Relaxed structures: Y4Rh3Au

One point defect at a time was put into Y4Rh3Au: Y vacancy (8-fold site); Y vacancy (14-fold site); Y-on-Rh antisite (site 2 of 2). The perfect cell has 32 atoms. Its lattice was held, and the atoms relaxed.

A neutral Y vacancy (8-fold site) in Y4Rh3Au (P4/mmm), 32-atom cell, relaxed in r2SCAN:
{"group": "I4mm", "cell": {"a": 6.853, "c": 28.242}, "sites": [["Au", "8c", 0.2306, 0.2306, 0.2477], ["Rh", "8c", 0.2327, 0.2327, 0.6233], ["Rh", "8c", 0.2407, 0.2407, 0.5], ["Rh", "8c", 0.2447, 0.2447, 0.8787], ["Y", "2a", 0, 0, 0.1608], ["Y", "2a", 0, 0, 0.3203], ["Y", "2a", 0, 0, 0.4396], ["Y", "2a", 0, 0, 0.5608], ["Y", "2a", 0, 0, 0.6868], ["Y", "2a", 0, 0, 0.8195], ["Y", "2a", 0, 0, 0.9508], ["Y", "4b", 0, 0.5, 0.0612], ["Y", "4b", 0, 0.5, 0.1825], ["Y", "4b", 0, 0.5, 0.3176], ["Y", "4b", 0, 0.5, 0.4394]]}

A neutral Y vacancy (8-fold site) in Y4Rh3Au (P4/mmm), 32-atom cell, relaxed in PBEsol:
{"group": "I4mm", "cell": {"a": 6.79, "c": 27.934}, "sites": [["Au", "8c", 0.2295, 0.2295, 0.2476], ["Rh", "8c", 0.2324, 0.2324, 0.6233], ["Rh", "8c", 0.2409, 0.2409, 0.5], ["Rh", "8c", 0.2439, 0.2439, 0.8788], ["Y", "2a", 0, 0, 0.1611], ["Y", "2a", 0, 0, 0.3208], ["Y", "2a", 0, 0, 0.4396], ["Y", "2a", 0, 0, 0.5607], ["Y", "2a", 0, 0, 0.6871], ["Y", "2a", 0, 0, 0.8189], ["Y", "2a", 0, 0, 0.9505], ["Y", "4b", 0, 0.5, 0.0613], ["Y", "4b", 0, 0.5, 0.1825], ["Y", "4b", 0, 0.5, 0.3176], ["Y", "4b", 0, 0.5, 0.4395]]}

A neutral Y vacancy (14-fold site) in Y4Rh3Au (P4/mmm), 32-atom cell, relaxed in r2SCAN:
{"group": "I4mm", "cell": {"a": 6.853, "c": 28.242}, "sites": [["Au", "8c", 0.2497, 0.2497, 0.7494], ["Rh", "8c", 0.236, 0.236, 0.621], ["Rh", "8c", 0.2465, 0.2465, 0.0004], ["Rh", "8c", 0.2499, 0.2499, 0.8774], ["Y", "2a", 0, 0, 0.0737], ["Y", "2a", 0, 0, 0.3161], ["Y", "2a", 0, 0, 0.4383], ["Y", "2a", 0, 0, 0.559], ["Y", "2a", 0, 0, 0.6819], ["Y", "2a", 0, 0, 0.8174], ["Y", "2a", 0, 0, 0.9422], ["Y", "4b", 0, 0.5, 0.06], ["Y", "4b", 0, 0.5, 0.1809], ["Y", "4b", 0, 0.5, 0.3179], ["Y", "4b", 0, 0.5, 0.439]]}

A neutral Y vacancy (14-fold site) in Y4Rh3Au (P4/mmm), 32-atom cell, relaxed in PBEsol:
{"group": "I4mm", "cell": {"a": 6.79, "c": 27.934}, "sites": [["Au", "8c", 0.2399, 0.2399, 0.248], ["Rh", "8c", 0.2352, 0.2352, 0.6215], ["Rh", "8c", 0.246, 0.246, 0.0007], ["Rh", "8c", 0.248, 0.248, 0.8775], ["Y", "2a", 0, 0, 0.0741], ["Y", "2a", 0, 0, 0.3184], ["Y", "2a", 0, 0, 0.4391], ["Y", "2a", 0, 0, 0.5596], ["Y", "2a", 0, 0, 0.6835], ["Y", "2a", 0, 0, 0.8157], ["Y", "2a", 0, 0, 0.9418], ["Y", "4b", 0, 0.5, 0.0602], ["Y", "4b", 0, 0.5, 0.1808], ["Y", "4b", 0, 0.5, 0.3173], ["Y", "4b", 0, 0.5, 0.439]]}

A neutral Y-on-Rh antisite (site 2 of 2) in Y4Rh3Au (P4/mmm), 32-atom cell, relaxed in r2SCAN:
{"group": "I4mm", "cell": {"a": 6.853, "c": 28.242}, "sites": [["Au", "2a", 0, 0, 0.0096], ["Au", "2a", 0, 0, 0.489], ["Au", "4b", 0, 0.5, 0.0034], ["Rh", "2a", 0, 0, 0.1257], ["Rh", "2a", 0, 0, 0.256], ["Rh", "2a", 0, 0, 0.6302], ["Rh", "2a", 0, 0, 0.7468], ["Rh", "2a", 0, 0, 0.8713], ["Rh", "4b", 0, 0.5, 0.1282], ["Rh", "4b", 0, 0.5, 0.2474], ["Rh", "4b", 0, 0.5, 0.3724], ["Y", "2a", 0, 0, 0.3696], ["Y", "8c", 0.2356, 0.2356, 0.9358], ["Y", "8c", 0.238, 0.238, 0.807], ["Y", "8c", 0.2452, 0.2452, 0.5689], ["Y", "8c", 0.2477, 0.2477, 0.1881]]}

A neutral Y-on-Rh antisite (site 2 of 2) in Y4Rh3Au (P4/mmm), 32-atom cell, relaxed in PBEsol:
{"group": "I4mm", "cell": {"a": 6.79, "c": 27.934}, "sites": [["Au", "2a", 0, 0, 0.0099], ["Au", "2a", 0, 0, 0.4896], ["Au", "4b", 0, 0.5, 0.0032], ["Rh", "2a", 0, 0, 0.1254], ["Rh", "2a", 0, 0, 0.2536], ["Rh", "2a", 0, 0, 0.6305], ["Rh", "2a", 0, 0, 0.7471], ["Rh", "2a", 0, 0, 0.8704], ["Rh", "4b", 0, 0.5, 0.1281], ["Rh", "4b", 0, 0.5, 0.2475], ["Rh", "4b", 0, 0.5, 0.372], ["Y", "2a", 0, 0, 0.3724], ["Y", "8c", 0.2348, 0.2348, 0.9357], ["Y", "8c", 0.24, 0.24, 0.8072], ["Y", "8c", 0.2449, 0.2449, 0.5688], ["Y", "8c", 0.2477, 0.2477, 0.1881]]}
